Relaxed surfaces of InAsCd2S2 (Imm2)

Miller indices refer to the conventional cell with roughly a = 4.2 Å, b = 12.6 Å, c = 5.9 Å. A slab's termination, or an adsorbate's site, needn't be the most stable one. Unless it was free, the lattice is the bulk crystal's, which may come from another functional.

A (010) slab (2 As, 4 Cd, 2 In and 4 S atoms), relaxed in r2SCAN:
12
Lattice="4.2307 0 0 0 5.9444 0 0 0 24.9218" pbc="T T F"
S 2.115 1.571 7.108
Cd 0 0.324 7.628
In 2.115 2.924 9.213
As 0 4.382 9.355
S 2.115 1.484 11.346
Cd 0 5.924 11.47
Cd 2.115 2.951 13.451
S 0 4.456 13.576
As 2.115 1.41 15.567
In 0 5.896 15.709
Cd 2.115 3.296 17.293
S 0 4.543 17.813

A (132) slab (5 As, 10 Cd, 5 In and 10 S atoms), relaxed in r2SCAN with the first 6 atoms held:
30
Lattice="7.2979 0 0 -0.0317 10.3408 0 0 0 22.8482" pbc="T T F"
S 2.418 0.848 11.445
Cd 2.4 3.441 11.427
As 4.848 4.323 11.403
In 4.836 6.903 11.409
S 7.237 7.742 11.43
Cd 7.25 10.334 11.43
As 0.227 7.621 6.746
S 2.426 0.827 7.182
S 4.865 4.31 7.223
Cd 5.256 6.81 7.621
In 0.222 10.018 7.596
Cd 2.717 3.206 7.792
Cd 1.094 6.989 9.154
As 6.063 0.878 9.302
In 6.051 3.465 9.255
S 3.609 7.731 9.34
Cd 3.599 10.304 9.269
S 1.126 4.363 9.364
S 6.047 0.843 13.544
As 3.541 7.806 13.459
In 3.616 0.046 13.599
Cd 6.027 3.428 13.567
S 1.173 4.296 13.568
Cd 1.104 6.918 13.619
In 2.72 3.179 15.158
Cd 5.11 6.723 15.158
Cd 0.303 10.07 15.211
S 4.843 4.266 15.704
S 0.005 7.655 15.769
As 2.609 0.763 15.929

A (100) slab (5 As, 10 Cd, 5 In and 10 S atoms), relaxed in r2SCAN:
30
Lattice="5.9444 0 0 0 12.6413 0 0 0 22.8415" pbc="T T F"
As 4.258 6.321 6.795
S 4.573 2.079 7.15
S 4.573 10.563 7.15
Cd 5.683 4.353 7.624
Cd 5.683 8.288 7.624
In 5.687 0 7.731
In 3.157 6.321 9.152
As 1.704 0 9.335
Cd 3.132 2.186 9.271
S 1.635 4.246 9.321
S 1.635 8.395 9.321
Cd 3.132 10.455 9.271
In 0.149 0 11.421
S 4.633 2.088 11.421
Cd 0.134 4.271 11.421
As 4.471 6.321 11.421
Cd 0.134 8.371 11.421
S 4.633 10.553 11.421
As 1.704 0 13.506
S 1.635 4.246 13.521
S 1.635 8.395 13.521
Cd 3.132 2.186 13.57
Cd 3.132 10.455 13.57
In 3.157 6.321 13.689
In 5.687 0 15.11
Cd 5.683 4.353 15.218
Cd 5.683 8.288 15.218
S 4.573 2.079 15.692
S 4.573 10.563 15.692
As 4.258 6.321 16.047
